Relaxed structures: I-42m V3S(100) on Fm-3m MgO(100)

2 cells of V3S(100) on 10 of MgO(100), with [010] along [01-2]; the film is strained by +3.5% and −0.3% in the plane and −1.6% along its normal. The learned potential PET-MAD placed the film on the substrate, for up to three pairs of terminations. DFT then relaxed up to 6 Å on each side of the interface, with the rest of the substrate held and the rest of the film rigid, and the same atoms of each slab alone.

The interface (90 Mg, 90 O, 24 S and 72 V atoms), relaxed in r2SCAN+rVV10:
276
Lattice="2.9591 8.8772 0 -8.8772 2.9591 0 0 0 44.8" pbc="T T F"
O -4.441 1.479 6.569
O -1.482 1.479 6.569
Mg -5.921 2.959 6.585
Mg -2.962 2.959 6.585
Mg -0.003 2.959 6.585
O -7.4 4.438 6.569
O -4.441 4.438 6.569
O -1.482 4.438 6.569
O 1.477 4.438 6.569
Mg -5.921 5.918 6.585
Mg -2.962 5.918 6.585
Mg -0.003 5.918 6.585
O -4.441 7.397 6.569
O -1.482 7.397 6.569
O 1.477 7.397 6.569
Mg -5.921 8.877 6.585
Mg -2.962 8.877 6.585
Mg -0.003 8.877 6.585
Mg 2.956 8.877 6.585
O -4.441 10.357 6.569
Mg -4.441 1.479 8.674
Mg -1.482 1.479 8.674
O -5.921 2.959 8.692
O -2.962 2.959 8.692
O -0.003 2.958 8.692
Mg -7.4 4.439 8.674
Mg -4.441 4.439 8.674
Mg -1.482 4.439 8.674
Mg 1.477 4.439 8.674
O -5.921 5.918 8.692
O -2.962 5.918 8.692
O -0.003 5.918 8.692
Mg -4.441 7.397 8.674
Mg -1.482 7.397 8.674
Mg 1.477 7.397 8.674
O -5.921 8.877 8.692
O -2.962 8.877 8.692
O -0.003 8.877 8.692
O 2.956 8.877 8.692
Mg -4.441 10.357 8.674
O -1.481 1.479 10.786
Mg -5.92 2.959 10.768
Mg -2.961 2.959 10.768
Mg -0.002 2.959 10.768
O -7.399 4.438 10.786
O -4.44 4.438 10.786
O -1.481 4.438 10.786
O 1.478 4.438 10.786
Mg -5.92 5.918 10.768
Mg -2.961 5.918 10.768
Mg -0.002 5.918 10.768
O -4.44 7.397 10.786
O -1.481 7.397 10.786
O 1.478 7.397 10.786
Mg -5.92 8.877 10.768
Mg -2.961 8.877 10.768
Mg -0.002 8.877 10.768
Mg 2.957 8.877 10.768
O -4.44 10.356 10.786
O -1.481 10.356 10.786
O 0 0 12.868
Mg -4.439 1.48 12.868
Mg -1.48 1.48 12.868
O -5.918 2.959 12.868
O -2.959 2.959 12.868
O 0 2.959 12.868
Mg -7.398 4.439 12.868
Mg -4.439 4.439 12.868
Mg -1.48 4.439 12.868
Mg 1.48 4.439 12.868
O -5.918 5.918 12.868
O -2.959 5.918 12.868
O 0 5.918 12.868
Mg -4.439 7.398 12.868
Mg -1.479 7.398 12.868
Mg 1.48 7.398 12.868
O -5.918 8.877 12.868
O -2.959 8.877 12.868
O 0 8.877 12.868
Mg -4.439 10.357 12.868
Mg 0 0 14.961
O -4.439 1.48 14.961
O -1.48 1.48 14.961
Mg -5.918 2.959 14.961
Mg -2.959 2.959 14.961
Mg 0 2.959 14.961
O -7.398 4.439 14.961
O -4.439 4.439 14.961
O -1.48 4.439 14.961
O 1.48 4.439 14.961
Mg -5.918 5.918 14.961
Mg -2.959 5.918 14.961
Mg 0 5.918 14.961
O -4.439 7.398 14.961
O -1.479 7.398 14.961
O 1.48 7.398 14.961
Mg -5.918 8.877 14.961
Mg -2.959 8.877 14.961
Mg 0 8.877 14.961
O -4.439 10.357 14.961
O 0 0 17.053
Mg -4.439 1.479 17.053
Mg -1.48 1.48 17.053
O -5.918 2.959 17.053
O -2.959 2.959 17.053
O 0 2.959 17.053
Mg -7.398 4.439 17.053
Mg -4.439 4.439 17.053
Mg -1.48 4.439 17.053
Mg 1.48 4.439 17.053
O -5.918 5.918 17.053
O -2.959 5.918 17.053
O 0 5.918 17.053
Mg -4.439 7.398 17.053
Mg -1.479 7.398 17.053
Mg 1.48 7.398 17.053
O -5.918 8.877 17.053
O -2.959 8.877 17.053
O 0 8.877 17.053
Mg -4.439 10.357 17.053
O -1.476 1.48 19.139
Mg -2.969 2.97 19.147
Mg 0.007 2.959 19.145
O -1.481 4.44 19.14
Mg 0 5.919 19.148
O -1.485 7.401 19.149
O 1.483 7.392 19.142
Mg -0.009 8.875 19.145
Mg -5.909 11.822 19.15
O -4.445 1.49 19.153
Mg -5.918 2.957 19.158
O -7.389 4.431 19.161
O -4.453 4.447 19.161
Mg -5.917 5.919 19.162
Mg -2.964 5.93 19.155
O -7.388 7.391 19.151
O -4.442 7.4 19.166
Mg -5.913 8.87 19.157
Mg -2.959 8.88 19.165
O -4.432 10.352 19.16
Mg -1.489 1.469 21.184
O -2.985 2.991 21.221
O 0.025 2.961 21.231
Mg -1.464 4.471 21.219
O -2.967 5.934 21.243
O 0.014 5.901 21.232
Mg -7.397 7.388 21.247
Mg 1.459 7.365 21.231
O -0.016 8.881 21.214
O -5.892 11.798 21.228
O -5.914 2.96 21.328
Mg -7.406 4.431 21.267
Mg -4.44 4.471 21.264
O -5.938 5.904 21.323
Mg -4.43 7.414 21.303
Mg -1.481 7.42 21.265
O -5.923 8.854 21.279
O -2.953 8.916 21.289
Mg -4.433 10.325 21.276
Mg -1.471 10.352 21.269
O -1.496 1.464 23.145
O -1.454 4.473 23.25
Mg -2.836 3.023 23.266
Mg -0.083 2.955 23.308
Mg -2.898 5.987 23.344
O 1.454 7.347 23.262
O -4.437 7.411 23.342
O -1.459 7.432 23.327
Mg 2.817 8.812 23.279
Mg -5.908 2.954 23.381
O -7.481 4.368 23.413
Mg -5.953 8.835 23.418
Mg 0.035 8.845 23.351
O -4.335 1.561 23.482
O -4.394 4.498 23.479
Mg -0.028 5.944 23.452
Mg -5.884 5.956 23.52
O -4.464 10.325 23.537
O 1.447 4.385 23.604
Mg -2.942 8.817 23.627
V -7.948 4.215 25.396
V -3.858 1.91 25.515
V -4.101 4.58 25.606
V -4.773 10.423 25.636
V 1.214 3.973 25.773
S -1.38 1.71 25.928
S -5.914 3.098 25.892
S -2.451 6.123 26.087
S -6.392 8.88 26.188
V -1.142 8.042 26.452
V 1.964 8.415 26.629
V -1.964 3.772 26.688
V -6.361 5.236 26.83
V -2.56 9.899 26.902
V 0.201 5.82 27.143
V -4.404 7.589 27.137
V -2.898 1.214 27.774
V -0.013 2.156 27.776
V -7.344 2.799 27.792
V -4.516 3.487 27.804
V -2.649 5.571 28.415
S 0.549 7.887 28.436
V -7.068 7.081 28.549
V -6.218 9.616 28.455
S -0.655 4.267 28.649
S -5.045 5.721 28.631
V -1.833 8.141 28.664
S -3.852 9.454 28.707
V -0.621 0.458 29.378
V -2.374 2.852 29.404
V -5.016 1.943 29.474
V -6.819 4.356 29.463
V -4.443 7.564 29.841
V 0.019 6.12 29.86
V 0.19 3.076 30.428
V -4.229 4.557 30.439
V -0.141 9.115 30.391
S -2.265 6.774 30.507
S -6.63 8.343 30.498
V -4.66 10.628 30.482
S -1.476 1.664 31.238
S -5.915 3.143 31.238
V -1.735 4.694 31.312
V -6.174 6.174 31.312
V 1.743 7.5 31.309
V -2.695 8.979 31.309
V -3.696 2.402 31.856
V -8.135 3.882 31.856
V 0.793 4.943 32.346
V -3.646 6.422 32.346
V -0.784 7.25 32.346
V -5.222 8.73 32.346
V -1.04 2.938 33.181
S -3.066 4.277 33.185
V -5.479 4.418 33.181
S -7.505 5.756 33.185
V 1.051 9.257 33.179
S -1.362 9.4 33.179
V -3.388 10.737 33.179
S -5.8 10.879 33.179
V -1.312 5.671 34.008
V 1.317 6.534 33.994
V -5.75 7.151 34.008
V -3.121 8.014 33.994
V -3.69 2.391 34.505
V -8.129 3.871 34.505
V 0.578 3.984 34.999
V -3.86 5.464 34.999
V -0.547 8.226 34.975
V -4.986 9.706 34.975
S -1.47 1.643 35.076
S -5.909 3.123 35.076
V -1.921 3.848 35.889
V -6.36 5.328 35.889
S -2.218 6.886 35.869
V 1.95 8.307 35.904
S -6.657 8.365 35.869
V -2.489 9.787 35.904
V -0.004 6.118 36.517
V -4.443 7.598 36.517
V -2.852 1.216 36.925
V -0.069 2.076 36.907
V -7.291 2.696 36.925
V -4.508 3.555 36.907
V -2.606 5.349 37.54
V -7.044 6.828 37.54
V -1.771 8.326 37.596
V -6.21 9.806 37.596
S -0.529 4.259 37.901
S -4.968 5.738 37.901
S 0.579 7.919 37.96
S -3.859 9.399 37.96
V -0.516 0.511 38.376
V -4.955 1.991 38.376
V -2.4 2.814 38.37
V -6.838 4.294 38.37

The strained slab of I-42m V3S(100) alone (24 S and 72 V atoms), relaxed in r2SCAN+rVV10:
96
Lattice="2.9591 8.8772 0 -8.8772 2.9591 0 0 0 26.88" pbc="T T F"
S -1.942 1.448 6.96
S -6.38 2.929 6.961
V -3.996 2.719 7.137
V -8.435 4.198 7.138
V 1.115 3.696 7.838
V -3.325 5.174 7.839
V -0.452 8.644 7.752
V -4.889 10.123 7.752
S -2.235 7.222 7.97
S -6.674 8.703 7.97
V -1.682 3.488 8.294
V -6.12 4.968 8.294
V 2.151 8.54 8.363
V -2.286 10.022 8.364
V -0.065 6.146 8.767
V -4.503 7.626 8.766
V -2.741 1.335 9.368
V 0.166 2.06 9.412
V -7.18 2.815 9.369
V -4.273 3.54 9.413
V -2.449 5.585 10.02
V -6.888 7.064 10.019
S -0.439 4.253 10.105
S -4.878 5.732 10.105
S 0.678 7.999 10.1
V -1.729 8.156 10.147
S -3.76 9.478 10.099
V -6.168 9.636 10.148
V -0.462 0.435 11.016
V -4.901 1.914 11.016
V -2.201 2.912 11.015
V -6.639 4.392 11.015
V 0.132 6.122 11.4
V -4.306 7.602 11.4
V 0.338 3.097 11.986
V -4.101 4.577 11.986
V -0.038 9.14 12.004
V -4.476 10.619 12.004
S -2.093 6.857 12.068
S -6.532 8.336 12.068
S -1.331 1.686 12.808
S -5.77 3.166 12.808
V -1.59 4.717 12.883
V -6.029 6.196 12.883
V 1.888 7.522 12.88
V -2.55 9.002 12.88
V -3.551 2.425 13.427
V -7.99 3.905 13.427
V 0.938 4.966 13.916
V -3.501 6.445 13.916
V -0.639 7.273 13.916
V -5.077 8.753 13.916
V 1.196 9.28 14.749
S -1.217 9.422 14.75
V -3.243 10.76 14.749
S -5.656 10.902 14.75
V -0.895 2.961 14.751
S -2.921 4.3 14.756
V -5.334 4.441 14.751
S -7.36 5.779 14.756
V -1.167 5.694 15.579
V 1.462 6.557 15.564
V -5.606 7.174 15.579
V -2.976 8.037 15.564
V -3.545 2.414 16.076
V -7.984 3.894 16.076
V -0.403 8.249 16.545
V -4.841 9.728 16.545
S -1.325 1.666 16.646
S -5.764 3.146 16.646
V 0.723 4.007 16.569
V -3.715 5.487 16.569
S -2.073 6.909 17.44
S -6.512 8.388 17.44
V -1.776 3.871 17.46
V -6.215 5.351 17.46
V 2.095 8.33 17.475
V -2.344 9.81 17.475
V 0.141 6.141 18.087
V -4.298 7.621 18.087
V -2.707 1.239 18.495
V 0.076 2.098 18.477
V -7.146 2.719 18.495
V -4.363 3.578 18.477
V -2.461 5.371 19.111
V -6.899 6.851 19.111
V -1.626 8.349 19.166
V -6.065 9.829 19.166
S -0.384 4.282 19.471
S -4.823 5.761 19.471
S 0.724 7.942 19.53
S -3.714 9.421 19.53
V -0.371 0.534 19.946
V -4.81 2.013 19.946
V -2.255 2.837 19.941
V -6.694 4.317 19.941

The interface (90 Mg, 90 O, 24 S and 72 V atoms), relaxed in r2SCAN+rVV10:
276
Lattice="2.9591 8.8772 0 -8.8772 2.9591 0 0 0 44.8" pbc="T T F"
O -4.441 1.479 6.515
O -1.482 1.479 6.515
Mg -5.921 2.959 6.531
Mg -2.962 2.959 6.531
Mg -0.003 2.959 6.531
O -7.4 4.438 6.515
O -4.441 4.438 6.515
O -1.482 4.438 6.515
O 1.477 4.438 6.515
Mg -5.921 5.918 6.531
Mg -2.962 5.918 6.531
Mg -0.003 5.918 6.531
O -4.441 7.397 6.515
O -1.482 7.397 6.515
O 1.477 7.397 6.515
Mg -5.921 8.877 6.531
Mg -2.962 8.877 6.531
Mg -0.003 8.877 6.531
Mg 2.956 8.877 6.531
O -4.441 10.357 6.515
Mg -4.441 1.479 8.619
Mg -1.482 1.479 8.619
O -5.921 2.959 8.638
O -2.962 2.959 8.638
O -0.003 2.958 8.638
Mg -7.4 4.439 8.619
Mg -4.441 4.439 8.619
Mg -1.482 4.439 8.619
Mg 1.477 4.439 8.619
O -5.921 5.918 8.638
O -2.962 5.918 8.638
O -0.003 5.918 8.638
Mg -4.441 7.397 8.619
Mg -1.482 7.397 8.619
Mg 1.477 7.397 8.619
O -5.921 8.877 8.638
O -2.962 8.877 8.638
O -0.003 8.877 8.638
O 2.956 8.877 8.638
Mg -4.441 10.357 8.619
O -1.481 1.479 10.731
Mg -5.92 2.959 10.713
Mg -2.961 2.959 10.713
Mg -0.002 2.959 10.713
O -7.399 4.438 10.731
O -4.44 4.438 10.731
O -1.481 4.438 10.731
O 1.478 4.438 10.731
Mg -5.92 5.918 10.713
Mg -2.961 5.918 10.713
Mg -0.002 5.918 10.713
O -4.44 7.397 10.731
O -1.481 7.397 10.731
O 1.478 7.397 10.731
Mg -5.92 8.877 10.713
Mg -2.961 8.877 10.713
Mg -0.002 8.877 10.713
Mg 2.957 8.877 10.713
O -4.44 10.356 10.731
O -1.481 10.356 10.731
O 0 0 12.813
Mg -4.439 1.48 12.813
Mg -1.48 1.48 12.813
O -5.918 2.959 12.813
O -2.959 2.959 12.813
O 0 2.959 12.813
Mg -7.398 4.439 12.813
Mg -4.439 4.439 12.813
Mg -1.48 4.439 12.813
Mg 1.48 4.439 12.813
O -5.918 5.918 12.813
O -2.959 5.918 12.813
O 0 5.918 12.813
Mg -4.439 7.398 12.813
Mg -1.479 7.398 12.813
Mg 1.48 7.398 12.813
O -5.918 8.877 12.813
O -2.959 8.877 12.813
O 0 8.877 12.813
Mg -4.439 10.357 12.813
Mg 0 0 14.906
O -4.439 1.48 14.906
O -1.48 1.48 14.906
Mg -5.918 2.959 14.906
Mg -2.959 2.959 14.906
Mg 0 2.959 14.906
O -7.398 4.439 14.906
O -4.439 4.439 14.906
O -1.48 4.439 14.906
O 1.48 4.439 14.906
Mg -5.918 5.918 14.906
Mg -2.959 5.918 14.906
Mg 0 5.918 14.906
O -4.439 7.398 14.906
O -1.479 7.398 14.906
O 1.48 7.398 14.906
Mg -5.918 8.877 14.906
Mg -2.959 8.877 14.906
Mg 0 8.877 14.906
O -4.439 10.357 14.906
O 0 0 16.998
Mg -4.439 1.479 16.998
Mg -1.48 1.48 16.998
O -5.918 2.959 16.998
O -2.959 2.959 16.998
O 0 2.959 16.998
Mg -7.398 4.439 16.998
Mg -4.439 4.439 16.998
Mg -1.48 4.439 16.998
Mg 1.48 4.439 16.998
O -5.918 5.918 16.998
O -2.959 5.918 16.998
O 0 5.918 16.998
Mg -4.439 7.398 16.998
Mg -1.479 7.398 16.998
Mg 1.48 7.398 16.998
O -5.918 8.877 16.998
O -2.959 8.877 16.998
O 0 8.877 16.998
Mg -4.439 10.357 16.998
Mg 0.001 0.003 19.095
O -1.474 1.482 19.096
Mg -5.919 2.957 19.095
Mg -2.95 2.956 19.102
Mg 0.002 2.963 19.106
O -7.397 4.448 19.092
O -4.436 4.444 19.095
O -1.472 4.442 19.103
O 1.478 4.447 19.101
Mg -5.923 5.92 19.097
Mg -2.952 5.916 19.102
Mg -0.007 5.921 19.102
O -4.437 7.39 19.101
O -1.487 7.395 19.103
O 1.477 7.393 19.095
Mg -5.913 8.876 19.097
Mg -2.961 8.874 19.106
Mg -0.009 8.881 19.102
O -4.439 10.348 19.092
O -1.485 10.355 19.096
Mg -4.437 1.482 21.208
Mg -1.481 1.478 21.208
O -8.865 2.964 21.166
O -5.929 2.956 21.167
O -2.926 2.967 21.18
O 0.032 2.986 21.242
Mg -7.409 4.418 21.196
Mg -4.427 4.408 21.171
Mg -1.465 4.43 21.224
Mg 1.472 4.459 21.197
O -5.938 5.942 21.201
O -2.947 5.925 21.227
O -0.011 5.912 21.226
Mg -4.431 7.378 21.198
Mg -1.494 7.407 21.224
Mg 1.468 7.43 21.169
O -5.898 8.854 21.201
O -2.991 8.852 21.242
O -0.033 8.87 21.179
Mg -4.426 10.379 21.196
O 1.475 7.429 23.148
O -4.445 1.486 23.234
O -1.473 1.475 23.235
O -4.433 4.409 23.153
Mg -5.968 5.81 23.224
Mg -5.868 8.987 23.222
Mg -5.885 2.954 23.343
O -7.397 4.411 23.325
Mg -2.998 5.819 23.338
Mg 0.04 6.021 23.337
Mg 0.021 8.926 23.349
Mg 2.926 8.884 23.344
O -4.438 10.386 23.329
Mg -2.98 2.911 23.353
Mg 0.001 2.88 23.394
O -1.401 4.453 23.413
O -1.557 7.386 23.412
Mg -2.959 8.957 23.395
O -4.496 7.296 23.527
O -7.34 7.5 23.527
V -1.172 4.511 25.489
V -4.939 6.562 25.486
V -1.78 7.33 25.491
V -6.89 8.233 25.481
S -4.715 4.134 26.015
S 1.78 7.702 25.995
S -0.174 2.562 26.124
S -2.767 9.282 26.119
V -7.003 4.388 26.271
V -4.812 10.409 26.257
V -2.727 2.962 26.44
V -0.194 8.863 26.437
V -2.827 5.517 26.904
V -0.123 6.332 26.9
V -7.306 6.924 27.088
V -4.52 7.885 27.085
V -0.767 0.767 27.499
V -5.157 2.207 27.5
V -5.426 5.165 28.028
V -6.402 9.652 28.021
S -7.404 2.955 28.072
V -0.97 3.734 28.113
V -1.98 8.116 28.114
S -2.968 1.478 28.226
S 0.73 5.267 28.859
S -3.682 6.588 28.86
V -3.451 3.622 29.043
V -7.899 5.038 29.018
V 0.492 8.219 29.047
V -3.938 9.761 29.024
V -1.478 5.925 29.499
V -5.917 7.406 29.499
V -1.521 1.893 30.008
V -5.973 3.364 29.977
V -1.442 9.953 30.013
V -5.864 11.443 29.981
V 0.307 3.905 30.833
S -2.106 4.047 30.833
V -4.132 5.384 30.833
S -6.545 5.527 30.833
V 1.174 6.463 30.835
S -0.852 7.801 30.84
V -3.264 7.942 30.835
S -5.29 9.281 30.84
V -3.854 2.673 31.664
V -8.293 4.152 31.664
V 0.897 9.177 31.665
V -3.541 10.656 31.665
V -1.48 5.922 32.16
V -5.919 7.401 32.16
V -1.29 2.9 32.697
V -5.729 4.38 32.697
V -1.668 8.949 32.7
V -6.107 10.429 32.7
S 0.739 5.182 32.778
S -3.7 6.662 32.778
S -2.961 1.489 33.507
S -7.399 2.969 33.507
V 0.261 7.335 33.549
V -4.178 8.815 33.549
V -3.224 4.506 33.554
V -7.662 5.985 33.554
V -0.745 0.745 34.119
V -5.184 2.224 34.119
V -0.722 4.706 34.552
V -5.16 6.185 34.552
V -2.238 7.135 34.552
V -6.677 8.615 34.552
V -2.503 2.736 35.447
V -6.942 4.216 35.447
S 1.567 7.787 35.446
V -0.459 9.109 35.446
S -2.871 9.266 35.446
V -4.898 10.589 35.446
S -0.09 2.577 35.455
S -4.529 4.057 35.455
V -2.829 5.545 36.165
V -0.132 6.299 36.163
V -7.267 7.025 36.165
V -4.571 7.779 36.163
V -0.741 0.738 36.772
V -5.18 2.218 36.772
V -0.943 3.889 37.172
V -5.381 5.369 37.172
V -2.02 7.956 37.164
V -6.458 9.435 37.164
S -2.961 1.487 37.542
S -7.4 2.967 37.542
V -3.386 3.958 37.765
V -7.825 5.438 37.765
V 0.429 7.894 37.76
V -4.01 9.373 37.76
S 0.741 5.181 38.298
S -3.698 6.661 38.298
V -1.477 5.921 38.428
V -5.916 7.401 38.428

The strained slab of I-42m V3S(100) alone (24 S and 72 V atoms), relaxed in r2SCAN+rVV10:
96
Lattice="2.9591 8.8772 0 -8.8772 2.9591 0 0 0 25.92" pbc="T T F"
V -2.074 7.055 6.542
V -6.509 8.535 6.543
V -0.65 4.666 6.613
V -5.082 6.144 6.612
S 1.671 7.819 6.877
S -2.769 9.297 6.879
S 0.047 2.489 7.149
S -4.391 3.968 7.156
V -0.427 8.856 7.159
V -4.865 10.338 7.159
V -2.308 2.768 7.601
V -6.747 4.251 7.598
V 0 6.33 7.918
V -4.439 7.807 7.919
V -2.712 5.524 8.004
V -7.15 7.003 8.003
V -0.793 0.691 8.426
V -5.234 2.17 8.428
V -1.88 8.159 8.908
V -6.318 9.639 8.905
V -0.828 3.797 9.03
V -5.269 5.275 9.034
S -3.119 1.269 9.069
S -7.556 2.752 9.068
S 0.814 5.282 9.838
S -3.625 6.761 9.839
V -3.42 3.576 9.899
V -7.859 5.056 9.902
V 0.517 8.153 9.973
V -3.922 9.634 9.972
V -1.46 5.942 10.457
V -5.9 7.422 10.457
V -1.559 1.896 10.848
V -5.998 3.374 10.851
V -1.441 9.951 10.956
V -5.88 11.431 10.955
V 0.315 3.912 11.769
S -2.098 4.054 11.77
V -4.124 5.391 11.769
S -6.537 5.533 11.77
V 1.182 6.47 11.771
S -0.844 7.808 11.776
V -3.256 7.949 11.771
S -5.282 9.287 11.776
V -3.846 2.679 12.6
V -8.285 4.159 12.6
V 0.906 9.183 12.601
V -3.533 10.663 12.601
V -1.472 5.928 13.097
V -5.911 7.408 13.097
V -1.282 2.907 13.634
V -5.72 4.386 13.634
V -1.66 8.956 13.636
V -6.098 10.435 13.636
S 0.747 5.189 13.714
S -3.692 6.668 13.714
S -2.953 1.496 14.443
S -7.391 2.975 14.443
V -3.216 4.512 14.491
V -7.654 5.992 14.491
V 0.269 7.342 14.486
V -4.17 8.822 14.486
V -0.737 0.751 15.055
V -5.175 2.231 15.055
V -0.713 4.712 15.488
V -5.152 6.192 15.488
V -2.23 7.142 15.488
V -6.669 8.621 15.488
S -0.082 2.584 16.391
V -2.495 2.743 16.383
S -4.521 4.064 16.391
V -6.934 4.223 16.383
S 1.575 7.793 16.382
V -0.451 9.116 16.382
S -2.863 9.273 16.382
V -4.889 10.595 16.382
V -2.82 5.552 17.101
V -0.124 6.306 17.1
V -7.259 7.032 17.101
V -4.563 7.785 17.1
V -0.733 0.745 17.709
V -5.172 2.224 17.709
V -0.934 3.896 18.109
V -5.373 5.375 18.109
V -2.012 7.963 18.101
V -6.45 9.442 18.101
S -2.953 1.494 18.478
S -7.391 2.974 18.478
V -3.378 3.965 18.701
V -7.817 5.444 18.701
V 0.437 7.901 18.696
V -4.001 9.38 18.696
S 0.749 5.188 19.234
S -3.69 6.667 19.234
V -1.469 5.928 19.364
V -5.908 7.407 19.364
